Relaxed structures from a DFT study of C on Ge's site next to interstitial F in Ge (Fd-3m)

They can include metastable forms and reference structures, such as a clean host or a free molecule. Learned potentials proposed many of the starting structures, and made any amorphous part.

A periodic cell (CFGe255, charge +1), relaxed in HSE06:
257
Lattice="-11.372 11.372 11.372 11.372 -11.372 11.372 11.372 11.372 -11.372" pbc="T T T"
Ge 14.213 8.527 -8.527
Ge 12.786 7.112 -7.108
Ge 9.933 9.957 -7.12
Ge 8.468 11.389 -5.762
Ge 8.522 5.694 -5.69
Ge 14.209 5.684 -5.685
Ge 11.36 8.535 -5.693
Ge 5.692 14.221 -5.692
Ge 7.103 4.27 -4.269
Ge 9.945 7.113 -4.268
Ge 12.786 9.948 -4.268
Ge 7.098 9.966 -4.289
Ge 9.914 12.792 -4.299
Ge 15.631 7.071 -4.226
Ge 5.683 5.708 -2.865
Ge 8.521 8.54 -2.86
Ge 5.683 11.376 -2.852
Ge 11.348 11.37 -2.864
Ge 2.844 2.845 -2.844
Ge 8.523 2.848 -2.843
Ge 19.829 2.837 -2.79
Ge 17.052 5.614 -2.79
Ge 11.366 5.69 -2.843
Ge 14.211 8.527 -2.839
Ge 8.527 14.213 -2.845
Ge 5.683 17.057 -2.844
Ge 7.106 1.432 -1.41
Ge 12.827 1.41 -1.363
Ge 15.535 4.188 -1.405
Ge 4.266 4.277 -1.434
Ge 9.941 4.269 -1.427
Ge 7.106 7.116 -1.432
Ge 12.793 7.108 -1.418
Ge 9.945 9.949 -1.427
Ge 4.265 9.952 -1.426
Ge 7.104 12.792 -1.424
Ge 4.262 15.634 -1.424
Ge 16.526 2.312 -0.069
Ge 8.524 0.003 0.008
Ge 19.892 -0.015 0.019
Ge 0.017 2.842 0.004
Ge 11.359 2.84 -0.013
Ge 5.682 2.853 0.001
Ge 2.847 5.689 -0.003
Ge 8.525 5.69 -0.006
Ge 14.2 5.677 0.019
Ge 5.687 8.531 -0.005
Ge 11.37 8.527 0
Ge 0.022 8.552 -0.004
Ge 2.852 11.382 -0.005
Ge 8.528 11.37 -0.002
Ge 5.691 14.22 -0.002
Ge 2.84 17.058 -0.002
Ge 14.308 0.093 0.181
F 17.529 3.317 1.155
Ge 1.421 -1.422 1.421
Ge 7.103 -1.425 1.424
Ge 18.393 -1.369 1.407
C 15.52 1.305 1.365
Ge -1.415 1.434 1.417
Ge 4.265 1.417 1.422
Ge 9.95 1.42 1.423
Ge 12.846 4.178 1.407
Ge 1.433 4.268 1.426
Ge 7.107 4.267 1.42
Ge -1.383 7.147 1.449
Ge 4.268 7.11 1.419
Ge 9.978 7.075 1.419
Ge 7.118 9.939 1.42
Ge 1.436 9.966 1.425
Ge -1.42 12.798 1.419
Ge 4.27 12.8 1.422
Ge 9.948 12.79 1.421
Ge 1.409 15.648 1.42
Ge 4.261 18.478 1.421
Ge 12.803 -1.411 1.45
Ge 16.822 0.183 2.601
Ge 14.398 2.608 2.601
Ge 8.523 -2.847 2.846
Ge 19.846 -2.799 2.837
Ge -0.002 0.001 2.842
Ge 8.527 2.841 2.84
Ge 11.415 5.632 2.837
Ge 5.685 5.683 2.84
Ge 2.852 8.534 2.841
Ge 8.547 8.509 2.84
Ge 0.005 11.382 2.841
Ge 5.692 11.367 2.839
Ge 11.369 11.37 2.845
Ge 2.837 14.222 2.839
Ge 8.526 14.213 2.843
Ge -0.021 17.076 2.84
Ge 5.683 17.056 2.843
Ge 5.683 -0.009 2.851
Ge 11.36 -0.008 2.851
Ge 2.848 2.843 2.85
Ge 0.029 5.697 2.858
Ge -2.833 8.558 2.859
Ge -2.721 2.851 2.957
Ge 15.615 -1.35 4.188
Ge 12.864 1.4 4.188
Ge 18.383 1.449 4.16
Ge 15.664 4.168 4.16
Ge 7.102 -4.272 4.27
Ge 18.469 -4.256 4.258
Ge 4.264 -1.438 4.279
Ge 9.94 -1.429 4.27
Ge 1.426 1.419 4.267
Ge 7.106 1.419 4.262
Ge 4.267 4.272 4.274
Ge 9.958 4.255 4.258
Ge 1.44 7.123 4.279
Ge 7.113 7.095 4.257
Ge 12.8 7.091 4.252
Ge 9.954 9.943 4.264
Ge -1.407 9.97 4.279
Ge 4.27 9.95 4.262
Ge -4.258 12.797 4.274
Ge 1.42 12.8 4.262
Ge 7.107 12.789 4.263
Ge -1.435 15.643 4.257
Ge 4.259 15.637 4.263
Ge -1.335 4.296 4.355
Ge -4.235 7.196 4.355
Ge 17.05 -2.79 5.629
Ge 11.424 2.835 5.629
Ge 14.231 5.626 5.61
Ge 8.522 -5.692 5.692
Ge 5.683 -2.868 5.71
Ge 11.367 -2.847 5.687
Ge 2.845 -0.006 5.689
Ge 8.527 -0.002 5.685
Ge 14.209 -0.006 5.681
Ge 0.049 2.836 5.738
Ge 5.688 2.841 5.685
Ge -2.827 5.703 5.721
Ge 2.852 5.699 5.707
Ge 8.537 5.68 5.682
Ge 0.005 8.535 5.696
Ge 5.685 8.512 5.673
Ge 11.377 8.518 5.679
Ge -5.694 8.579 5.739
Ge -2.831 11.382 5.707
Ge 2.836 11.366 5.677
Ge 8.526 11.367 5.687
Ge -0.018 14.215 5.673
Ge 5.675 14.205 5.682
Ge 12.791 -7.11 7.109
Ge 9.944 -4.27 7.108
Ge 15.634 -4.232 7.073
Ge 7.104 -1.423 7.109
Ge 12.789 -1.425 7.107
Ge 4.265 1.421 7.108
Ge 9.982 1.419 7.072
Ge 15.635 1.421 7.094
Ge -4.263 4.267 7.112
Ge 1.451 4.272 7.142
Ge 7.113 4.261 7.102
Ge 12.808 4.256 7.083
Ge -1.408 7.122 7.133
Ge 4.27 7.128 7.135
Ge 9.955 7.103 7.104
Ge 15.634 7.072 7.073
Ge 7.113 9.919 7.083
Ge 12.791 9.944 7.104
Ge -4.257 9.981 7.143
Ge 1.425 9.954 7.117
Ge -7.108 12.795 7.108
Ge -1.402 12.799 7.135
Ge 4.253 12.783 7.098
Ge 9.913 12.788 7.146
Ge 1.389 15.642 7.083
Ge 7.093 15.623 7.108
Ge 11.366 -5.691 8.526
Ge 8.523 -2.848 8.526
Ge 14.213 -2.843 8.524
Ge 5.688 0.001 8.528
Ge 11.372 -0.001 8.524
Ge 2.859 2.839 8.548
Ge 8.551 2.84 8.507
Ge 14.218 2.84 8.52
Ge 0.006 5.688 8.544
Ge 5.69 5.68 8.529
Ge 11.382 5.679 8.512
Ge -2.842 8.536 8.544
Ge 8.533 8.523 8.529
Ge 14.212 8.506 8.508
Ge 5.659 11.31 8.487
Ge -5.69 11.389 8.548
Ge 11.369 11.369 8.533
Ge 2.78 14.189 8.487
Ge 2.835 8.555 8.566
Ge 0.025 11.365 8.566
Ge 12.792 -4.268 9.949
Ge 4.259 -1.414 9.948
Ge 9.946 -1.422 9.949
Ge 1.406 1.42 9.938
Ge 7.119 1.424 9.938
Ge 12.794 1.422 9.946
Ge 9.958 4.263 9.939
Ge 7.112 7.098 9.945
Ge 12.791 7.103 9.945
Ge -7.11 9.936 9.939
Ge -9.944 12.789 9.948
Ge 9.956 -7.129 9.951
Ge 7.085 -4.258 9.951
Ge -1.423 4.263 9.952
Ge 4.274 4.264 9.962
Ge -4.267 7.107 9.952
Ge 1.424 7.107 9.964
Ge -1.423 9.954 9.964
Ge 4.252 9.985 10.009
Ge 9.951 9.951 9.953
Ge 7.031 12.692 9.967
Ge 8.595 -5.619 11.331
Ge 5.685 -2.826 11.376
Ge 2.833 0.003 11.368
Ge 8.531 0.005 11.37
Ge -0.004 2.84 11.372
Ge 5.695 2.84 11.373
Ge 11.373 2.845 11.367
Ge -2.836 5.694 11.372
Ge 2.845 5.682 11.38
Ge 8.532 5.683 11.366
Ge -5.69 8.526 11.372
Ge 0.018 8.547 11.373
Ge 5.683 8.516 11.359
Ge 11.369 8.527 11.372
Ge -8.527 11.363 11.368
Ge 4.276 -4.257 12.789
Ge 1.42 -1.421 12.793
Ge 7.11 -1.409 12.799
Ge 4.26 1.423 12.794
Ge -4.26 4.27 12.794
Ge 1.417 4.26 12.796
Ge 7.109 4.265 12.791
Ge -1.411 7.119 12.798
Ge 4.262 7.108 12.795
Ge 9.917 7.136 12.79
Ge 7.457 -6.756 13.155
Ge 2.843 -2.845 14.214
Ge 5.685 0.006 14.222
Ge 2.833 2.84 14.223
Ge 8.525 2.843 14.212
Ge -0.005 5.681 14.218
Ge 5.684 5.685 14.212
Ge 2.834 8.518 14.223
Ge 5.693 -5.562 14.33
Ge 4.262 -1.416 15.64
Ge -1.429 4.259 15.642
Ge 4.261 4.263 15.634
Ge 1.414 7.098 15.642
Ge 1.404 1.422 15.651
Ge 2.837 0.002 17.061
Ge -0.026 2.841 17.082
Ge 5.683 2.845 17.058
Ge 2.841 5.684 17.057

A periodic cell (CFGe255, charge -1), relaxed in HSE06:
257
Lattice="-11.372 11.372 11.372 11.372 -11.372 11.372 11.372 11.372 -11.372" pbc="T T T"
Ge 9.943 12.794 -9.945
Ge 8.525 8.537 -8.518
Ge 11.369 11.37 -8.531
Ge 8.517 14.215 -8.516
Ge 9.945 9.955 -7.102
Ge 7.086 12.797 -7.086
Ge 8.525 5.697 -5.678
Ge 5.683 8.536 -5.679
Ge 11.369 8.495 -5.72
Ge 8.524 11.376 -5.677
Ge 5.653 14.216 -5.654
Ge 7.104 4.269 -4.265
Ge 4.256 7.121 -4.258
Ge 9.945 7.113 -4.26
Ge 15.628 7.101 -4.277
Ge 12.79 9.928 -4.287
Ge 7.096 9.96 -4.255
Ge 4.209 12.804 -4.211
Ge 11.375 11.361 -2.854
Ge 8.529 2.844 -2.846
Ge 14.217 2.842 -2.841
Ge 5.68 5.692 -2.842
Ge 11.369 5.684 -2.845
Ge 17.052 5.685 -2.849
Ge 8.524 8.538 -2.839
Ge 14.211 8.521 -2.848
Ge 5.67 11.382 -2.833
Ge 1.423 1.422 -1.424
Ge 7.109 1.421 -1.423
Ge 12.795 1.419 -1.421
Ge 18.482 1.42 -1.422
Ge 4.265 4.264 -1.421
Ge 9.943 4.27 -1.421
Ge 15.637 4.264 -1.421
Ge 1.422 7.108 -1.416
Ge 7.086 7.129 -1.418
Ge 12.791 7.105 -1.423
Ge 4.209 10.004 -1.411
Ge 9.95 9.954 -1.419
Ge 7.101 12.799 -1.416
Ge 4.255 15.641 -1.426
Ge 1.221 13.008 -1.208
Ge 2.845 0.002 -0.001
Ge 19.901 -0.003 0.001
Ge 5.689 2.843 0
Ge 11.367 2.843 0
Ge 17.061 2.843 0
Ge 2.845 5.684 0.001
Ge 8.517 5.699 0
Ge 14.221 5.692 0.001
Ge 0.01 8.534 0.002
Ge 11.373 8.53 0.001
Ge 5.653 8.561 0.001
Ge 2.764 11.443 0.014
Ge 8.527 11.375 0.001
C 0.037 14.216 0
Ge 5.671 14.215 0
Ge 2.764 16.988 -0.014
Ge 0.01 19.896 -0.002
Ge 1.221 15.423 1.207
Ge 12.791 -1.418 1.423
Ge 18.476 -1.422 1.426
Ge 4.265 1.422 1.421
Ge 9.943 1.416 1.421
Ge 15.637 1.422 1.421
Ge 1.423 4.264 1.424
Ge 7.109 4.265 1.423
Ge 12.795 4.267 1.421
Ge -1.418 7.113 1.419
Ge 4.267 7.106 1.426
Ge 9.95 7.109 1.423
Ge 1.424 9.956 1.439
Ge 7.105 9.953 1.423
Ge 4.255 12.789 1.426
Ge 7.101 15.632 1.417
Ge 4.209 18.426 1.412
Ge -1.426 18.5 1.427
Ge 0 11.468 2.748
Ge 14.211 -2.835 2.848
Ge 5.68 -0.006 2.842
Ge 11.369 0.002 2.845
Ge 17.052 0.001 2.849
Ge 2.849 2.844 2.849
Ge 8.529 2.842 2.846
Ge 14.217 2.844 2.841
Ge 0 5.688 2.843
Ge 5.692 5.685 2.848
Ge 11.372 5.686 2.845
Ge -2.833 8.539 2.844
Ge 2.847 8.526 2.843
Ge 8.528 8.529 2.845
Ge 5.683 11.371 2.844
Ge -2.773 14.224 2.821
Ge 2.764 14.202 2.772
Ge 8.527 14.214 2.84
Ge -0.026 16.975 2.76
Ge 5.67 17.048 2.833
Ge 2.832 19.886 2.835
Ge 11.373 11.362 2.853
Ge -1.401 10.011 4.204
Ge -4.22 12.801 4.237
Ge 4.209 15.626 4.211
Ge 1.405 18.418 4.203
Ge 18.469 -4.259 4.27
Ge 12.79 -4.242 4.287
Ge 4.256 -1.434 4.258
Ge 9.945 -1.427 4.261
Ge 15.628 -1.415 4.277
Ge 1.419 1.42 4.262
Ge 7.104 1.417 4.265
Ge 12.794 1.427 4.265
Ge -1.422 4.266 4.266
Ge 4.277 4.263 4.278
Ge 9.954 4.262 4.27
Ge 15.639 4.269 4.263
Ge -4.256 7.115 4.263
Ge 1.424 7.111 4.266
Ge 7.116 7.106 4.271
Ge 12.796 7.109 4.267
Ge 4.266 9.946 4.269
Ge 9.954 9.933 4.282
Ge 1.424 12.776 4.259
Ge 7.105 12.792 4.262
Ge -1.426 15.642 4.285
Ge 14.211 -5.681 5.694
Ge 5.683 -2.85 5.679
Ge 11.369 -2.809 5.72
Ge 2.839 -0.005 5.678
Ge 8.525 -0.011 5.678
Ge 14.204 0.008 5.702
Ge 0 2.844 5.687
Ge 5.705 2.842 5.708
Ge 11.382 2.845 5.691
Ge -2.844 5.688 5.686
Ge 2.847 5.688 5.69
Ge 8.539 5.687 5.696
Ge 14.219 5.686 5.683
Ge -5.683 8.533 5.683
Ge 5.689 8.526 5.689
Ge 11.368 8.497 5.718
Ge -0.004 8.562 5.653
Ge -2.833 11.372 5.676
Ge 2.847 11.373 5.689
Ge 8.528 11.37 5.686
Ge 0.01 14.213 5.681
Ge 5.653 14.214 5.654
Ge 2.832 17.05 5.67
Ge 12.791 -7.106 7.111
Ge 9.945 -4.268 7.102
Ge 7.097 -1.427 7.102
Ge -1.422 1.424 7.111
Ge 4.263 1.411 7.104
Ge 9.946 1.416 7.087
Ge -4.267 4.266 7.11
Ge 1.425 4.264 7.108
Ge 7.152 4.257 7.134
Ge 12.796 4.282 7.113
Ge -1.418 7.125 7.09
Ge 4.278 7.098 7.117
Ge 1.424 9.949 7.105
Ge 7.116 9.944 7.11
Ge -4.256 9.953 7.101
Ge -7.095 12.796 7.094
Ge -1.418 12.796 7.102
Ge 4.267 12.789 7.109
Ge 1.422 15.632 7.108
Ge 7.086 15.634 7.086
Ge 12.777 -1.36 7.169
Ge 9.971 7.047 7.168
Ge 11.369 -5.684 8.531
Ge 8.525 -2.851 8.518
Ge 14.204 -2.827 8.537
Ge 5.683 -0.002 8.527
Ge -2.845 2.844 8.532
Ge 2.849 2.843 8.528
Ge -5.689 5.687 8.528
Ge 0.001 5.696 8.519
Ge 5.705 5.676 8.54
Ge -8.525 8.533 8.529
Ge -2.844 8.529 8.527
Ge 2.847 8.525 8.527
Ge 8.539 8.519 8.528
Ge -5.68 11.373 8.524
Ge 0 11.372 8.527
Ge 5.692 11.367 8.53
Ge -8.523 14.214 8.523
Ge 8.517 14.216 8.516
Ge 11.346 0.084 8.613
Ge 8.598 2.834 8.551
Ge 14.136 2.857 8.6
Ge 11.373 5.591 8.624
Ge 9.943 -7.108 9.945
Ge 7.104 -4.264 9.946
Ge 4.262 -1.425 9.94
Ge 9.946 -1.441 9.945
Ge 1.425 1.416 9.945
Ge 7.129 1.406 9.934
Ge -1.419 4.268 9.947
Ge -4.267 7.105 9.949
Ge 12.796 7.102 9.933
Ge -1.422 9.949 9.949
Ge -7.105 9.952 9.947
Ge 4.274 4.255 9.96
Ge 1.425 7.107 9.951
Ge 7.152 7.081 9.958
Ge 4.277 9.937 9.953
Ge 9.954 9.945 9.953
Ge 10.098 4.025 10.191
Ge 11.367 -8.529 11.372
Ge 8.529 -5.683 11.371
Ge 5.705 -2.821 11.371
Ge 2.849 -0.001 11.372
Ge 8.599 0.023 11.363
Ge 0.004 2.843 11.372
Ge 5.712 2.843 11.372
F 8.736 2.844 11.371
Ge -2.845 5.683 11.371
Ge 2.849 5.687 11.372
Ge 8.598 5.664 11.381
Ge -5.719 8.497 11.371
Ge 0 8.529 11.371
Ge 5.705 8.507 11.374
Ge -2.855 11.359 11.372
Ge 2.849 11.366 11.371
Ge 10.099 1.662 12.553
Ge 7.109 -7.106 12.794
Ge 4.277 -4.251 12.792
Ge 1.425 -1.421 12.793
Ge 7.152 -1.394 12.786
Ge -1.419 1.418 12.797
Ge 4.274 1.431 12.784
Ge 1.425 4.27 12.799
Ge 7.129 4.281 12.81
Ge -1.422 7.104 12.792
Ge 4.263 7.111 12.804
Ge -4.286 9.929 12.791
Ge -9.95 9.951 12.789
Ge 5.692 -5.681 14.214
Ge 2.847 -2.839 14.217
Ge 5.705 0.011 14.205
Ge 2.849 2.843 14.216
Ge 0.003 5.697 14.226
Ge 5.683 5.688 14.217
Ge -2.848 8.52 14.211
Ge 4.278 -1.412 15.627
Ge 1.425 1.422 15.636
Ge -1.422 4.263 15.633
Ge 4.262 4.275 15.64
Ge -4.276 7.098 15.627
Ge 5.705 2.845 17.036
Ge -2.848 5.682 17.049
Ge 2.847 -0.002 17.054
Ge 0.001 2.842 17.058
Ge 4.266 -4.26 18.475
Ge 1.424 -1.424 18.478
Ge -1.422 1.42 18.478
Ge 0 -0.002 19.901

A periodic cell (CFGe255, charge +1), relaxed in r2SCAN:
257
Lattice="-11.3521 11.3521 11.3521 11.3521 -11.3521 11.3521 11.3521 11.3521 -11.3521" pbc="T T T"
Ge 14.188 8.511 -8.512
Ge 12.763 7.099 -7.096
Ge 9.916 9.939 -7.108
Ge 8.454 11.368 -5.752
Ge 8.507 5.683 -5.679
Ge 14.183 5.674 -5.675
Ge 11.34 8.519 -5.683
Ge 5.682 14.196 -5.683
Ge 7.09 4.262 -4.262
Ge 9.928 7.1 -4.26
Ge 7.086 9.948 -4.281
Ge 12.764 9.931 -4.261
Ge 9.897 12.769 -4.291
Ge 15.602 7.059 -4.22
Ge 5.673 5.697 -2.86
Ge 8.506 8.525 -2.855
Ge 11.328 11.349 -2.858
Ge 2.839 2.84 -2.839
Ge 8.507 2.843 -2.838
Ge 19.797 2.833 -2.789
Ge 17.023 5.607 -2.789
Ge 11.346 5.68 -2.837
Ge 14.186 8.512 -2.835
Ge 5.672 11.355 -2.847
Ge 8.511 14.187 -2.84
Ge 5.672 17.026 -2.84
Ge 7.093 1.43 -1.407
Ge 12.801 1.406 -1.363
Ge 15.515 4.185 -1.397
Ge 4.258 4.269 -1.431
Ge 9.923 4.261 -1.425
Ge 7.093 7.103 -1.43
Ge 12.771 7.096 -1.416
Ge 4.257 9.934 -1.424
Ge 9.927 9.931 -1.424
Ge 7.091 12.768 -1.422
Ge 4.254 15.606 -1.422
Ge 16.501 2.311 -0.067
Ge 8.509 0.002 0.008
Ge 19.857 -0.015 0.02
Ge 0.016 2.837 0.003
Ge 5.672 2.848 0.001
Ge 11.338 2.835 -0.013
Ge 2.842 5.679 -0.003
Ge 8.51 5.68 -0.006
Ge 14.175 5.668 0.02
Ge 0.018 8.533 -0.004
Ge 5.677 8.516 -0.005
Ge 11.349 8.512 0
Ge 8.513 11.35 -0.002
Ge 2.845 11.36 -0.005
Ge 5.679 14.194 -0.002
Ge 2.835 17.027 -0.002
Ge 14.273 0.084 0.173
F 17.473 3.283 1.208
Ge 1.419 -1.42 1.418
Ge 7.09 -1.423 1.421
Ge 12.776 -1.413 1.447
Ge 18.362 -1.369 1.405
C 15.485 1.295 1.357
Ge -1.412 1.431 1.415
Ge 4.257 1.414 1.419
Ge 9.932 1.417 1.421
Ge 12.821 4.172 1.405
Ge 1.43 4.259 1.423
Ge 7.094 4.259 1.417
Ge -1.387 7.128 1.445
Ge 4.26 7.097 1.416
Ge 9.96 7.063 1.416
Ge 1.431 9.946 1.422
Ge 7.105 9.921 1.417
Ge -1.418 12.775 1.416
Ge 4.261 12.776 1.419
Ge 9.93 12.767 1.419
Ge 1.406 15.62 1.417
Ge 4.253 18.445 1.419
Ge 16.797 0.177 2.599
Ge 14.367 2.607 2.599
Ge 19.812 -2.796 2.832
Ge -0.002 0 2.837
Ge 5.673 -0.01 2.845
Ge 11.34 -0.01 2.845
Ge 2.843 2.837 2.845
Ge 8.512 2.836 2.835
Ge 11.393 5.623 2.832
Ge 5.675 5.674 2.835
Ge 2.846 8.519 2.836
Ge 8.531 8.494 2.835
Ge 5.682 11.347 2.834
Ge 0.004 11.361 2.836
Ge 11.349 11.35 2.84
Ge 2.832 14.197 2.834
Ge 8.511 14.187 2.838
Ge -0.021 17.045 2.835
Ge 5.673 17.026 2.838
Ge -2.715 2.848 2.95
Ge 0.028 5.686 2.853
Ge -2.829 8.542 2.853
Ge 15.587 -1.35 4.181
Ge 12.839 1.398 4.181
Ge 18.353 1.448 4.152
Ge 15.637 4.163 4.152
Ge 7.1 7.083 4.25
Ge 12.777 7.079 4.244
Ge -1.432 15.615 4.25
Ge 18.437 -4.25 4.251
Ge 4.256 -1.436 4.271
Ge 9.922 -1.427 4.262
Ge 1.424 1.416 4.26
Ge 7.093 1.417 4.254
Ge 9.94 4.247 4.251
Ge -1.331 4.287 4.348
Ge 4.259 4.263 4.266
Ge 1.437 7.11 4.27
Ge -4.228 7.184 4.348
Ge 4.263 9.933 4.255
Ge 9.936 9.926 4.256
Ge -1.405 9.952 4.27
Ge -4.251 12.774 4.266
Ge 1.418 12.777 4.255
Ge 7.094 12.766 4.256
Ge 4.251 15.609 4.256
Ge 17.02 -2.787 5.62
Ge 11.403 2.83 5.62
Ge 14.205 5.616 5.6
Ge 8.507 -5.682 5.681
Ge 5.673 -2.864 5.7
Ge 11.347 -2.843 5.677
Ge 2.84 -0.006 5.679
Ge 8.511 -0.002 5.674
Ge 14.184 -0.006 5.67
Ge 0.049 2.83 5.729
Ge 5.677 2.836 5.675
Ge -2.822 5.692 5.711
Ge 2.846 5.688 5.696
Ge 8.521 5.67 5.673
Ge 0.004 8.519 5.685
Ge 5.675 8.498 5.665
Ge 11.357 8.502 5.669
Ge -5.685 8.564 5.729
Ge 2.831 11.346 5.668
Ge 8.511 11.346 5.677
Ge -2.827 11.361 5.696
Ge -0.017 14.19 5.665
Ge 5.665 14.18 5.672
Ge 9.927 -4.263 7.095
Ge 15.606 -4.226 7.061
Ge 7.091 -1.42 7.096
Ge 12.766 -1.423 7.094
Ge 4.258 1.419 7.095
Ge 9.964 1.416 7.061
Ge 15.608 1.418 7.081
Ge 12.786 4.248 7.071
Ge -4.256 4.259 7.099
Ge 1.449 4.264 7.13
Ge 7.1 4.253 7.09
Ge -1.406 7.109 7.12
Ge 4.261 7.113 7.121
Ge 9.938 7.091 7.092
Ge 15.606 7.06 7.061
Ge 1.421 9.936 7.104
Ge 7.1 9.903 7.073
Ge 12.768 9.926 7.091
Ge -4.25 9.963 7.13
Ge -7.096 12.772 7.095
Ge -1.401 12.776 7.121
Ge 4.246 12.76 7.088
Ge 9.897 12.764 7.132
Ge 1.388 15.614 7.073
Ge 7.081 15.596 7.095
Ge 11.347 -5.681 8.509
Ge 8.508 -2.842 8.509
Ge 14.188 -2.838 8.509
Ge 5.677 0.001 8.513
Ge 11.352 -0.002 8.509
Ge 2.855 2.834 8.533
Ge 8.535 2.835 8.492
Ge 14.193 2.835 8.505
Ge 0.006 5.677 8.529
Ge 5.68 5.67 8.514
Ge 11.362 5.669 8.497
Ge -2.838 8.521 8.529
Ge 2.829 8.537 8.549
Ge 8.517 8.508 8.515
Ge 14.186 8.491 8.494
Ge 0.023 11.344 8.549
Ge 5.651 11.293 8.477
Ge 11.349 11.348 8.518
Ge -5.681 11.369 8.533
Ge 2.779 14.166 8.477
Ge 9.94 -7.118 9.931
Ge 12.769 -4.261 9.932
Ge 7.072 -4.249 9.931
Ge 4.251 -1.412 9.93
Ge 9.928 -1.42 9.932
Ge 1.404 1.417 9.921
Ge 7.106 1.421 9.921
Ge 12.772 1.419 9.928
Ge -1.421 4.254 9.934
Ge 4.267 4.256 9.945
Ge 9.941 4.255 9.922
Ge -4.26 7.094 9.934
Ge 1.421 7.093 9.947
Ge 7.099 7.085 9.928
Ge 12.768 7.09 9.928
Ge -7.097 9.918 9.921
Ge -1.421 9.936 9.947
Ge 9.933 9.933 9.936
Ge -9.927 12.766 9.93
Ge 4.244 9.964 9.989
Ge 7.022 12.678 9.955
Ge 8.571 -5.618 11.305
Ge 2.828 0.002 11.348
Ge 8.516 0.004 11.35
Ge 11.353 2.839 11.347
Ge 8.517 5.672 11.346
Ge 5.672 8.5 11.339
Ge -8.512 11.342 11.348
Ge 5.674 -2.821 11.355
Ge -0.004 2.835 11.352
Ge 5.685 2.835 11.353
Ge -2.833 5.682 11.351
Ge 2.84 5.671 11.36
Ge -5.68 8.511 11.352
Ge 0.015 8.529 11.353
Ge 11.349 8.512 11.352
Ge 4.268 -4.249 12.767
Ge 1.417 -1.419 12.77
Ge 7.097 -1.407 12.776
Ge 4.252 1.42 12.771
Ge -4.254 4.261 12.771
Ge 1.415 4.252 12.773
Ge 7.097 4.257 12.769
Ge -1.411 7.103 12.775
Ge 4.254 7.095 12.773
Ge 9.901 7.122 12.768
Ge 7.44 -6.75 13.128
Ge 2.838 -2.84 14.189
Ge 5.675 0.005 14.197
Ge 2.828 2.835 14.198
Ge 8.511 2.838 14.187
Ge -0.006 5.67 14.193
Ge 5.674 5.675 14.187
Ge -2.844 8.509 14.193
Ge 2.828 8.502 14.198
Ge 5.685 -5.552 14.302
Ge 4.254 -1.414 15.613
Ge 1.402 1.419 15.623
Ge -1.427 4.251 15.614
Ge 4.254 4.255 15.606
Ge -4.263 7.088 15.614
Ge 1.411 7.084 15.614
Ge 2.831 0.002 17.031
Ge 5.673 2.84 17.027
Ge 2.836 5.674 17.026
Ge -0.026 2.836 17.052
Ge 1.417 4.254 18.448
